Relaxed point defects in La2LiSbO6 (P21/c)

Each is one defect in a periodic cell, named by the atoms that it adds and removes. Nearby atoms may have rearranged, and its site needn't be the most stable one. Unless it was free, the lattice is the bulk crystal's, which may come from another functional.

One O vacancy (La16Li8O47Sb8), relaxed in r2SCAN:
79
Lattice="-11.2512 0 0.0425 -5.6219 5.7344 -7.9577 -11.2437 0 -15.9154" pbc="T T T"
Li -22.486 5.707 -23.808
La -25.359 5.497 -21.863
La -19.768 5.494 -21.849
O -21.413 4.123 -20.271
O -15.763 4.123 -20.283
Li -19.697 2.879 -19.857
Li -14.104 2.904 -19.877
Sb -16.86 5.717 -19.865
O -24.074 4.604 -19.482
O -18.448 4.601 -19.495
O -16.357 5.592 -17.958
O -20.215 2.715 -17.855
La -22.572 3.076 -17.935
O -21.974 5.528 -17.909
O -14.571 2.75 -17.803
La -17.003 3.145 -17.794
O -12.473 1.742 -16.267
O -18.533 4.548 -16.298
O -12.915 4.48 -16.279
O -18.252 1.838 -16.171
Li -11.247 0.026 -15.899
Sb -14.051 2.881 -15.894
Sb -19.877 3.023 -15.829
O -15.169 1.267 -15.521
O -15.622 4.022 -15.508
O -20.845 1.204 -15.426
O -13.541 2.999 -13.976
La -11.205 2.536 -13.871
La -16.884 2.633 -13.915
O -19.165 3.088 -13.858
La -14.128 5.466 -13.874
O -11.776 0.14 -13.817
O -17.364 0.177 -13.796
La -19.667 5.53 -13.803
O -9.663 1.127 -12.295
O -15.793 4.112 -12.273
O -10.191 4.114 -12.316
O -15.274 1.125 -12.228
Sb -16.866 0.008 -11.875
Li -14.096 2.885 -11.893
Li -8.44 2.881 -11.932
O -12.312 1.63 -11.546
O -18.457 4.636 -11.496
O -12.869 4.637 -11.547
O -17.957 1.609 -11.449
O -16.367 5.636 -9.97
O -10.79 5.6 -9.988
La -13.986 0.27 -9.92
La -8.378 0.253 -9.938
O -8.96 2.715 -9.851
La -11.329 3.149 -9.914
La -16.932 3.17 -9.884
O -14.557 2.711 -9.824
O -7.362 4.498 -8.351
O -12.457 1.767 -8.27
O -6.85 1.757 -8.316
O -12.997 4.499 -8.267
Li -5.73 0.179 -8.014
Li -11.256 0.016 -7.939
Sb -14.076 2.854 -7.908
Sb -8.444 2.881 -7.944
O -15.686 3.953 -7.561
O -10.036 4.012 -7.578
O -15.139 1.195 -7.527
O -9.517 1.26 -7.53
La -11.195 2.612 -5.956
O -13.587 2.983 -5.993
O -7.937 3.045 -6.032
O -6.119 0.148 -5.891
La -5.577 2.621 -5.932
O -11.718 0.142 -5.849
O -9.671 1.148 -4.315
O -4.038 1.115 -4.299
Sb -5.647 0.005 -3.961
Sb -11.234 0.007 -3.925
O -12.368 1.615 -3.586
O -6.708 1.641 -3.57
La -2.793 0.284 -1.972
La -8.371 0.346 -1.9
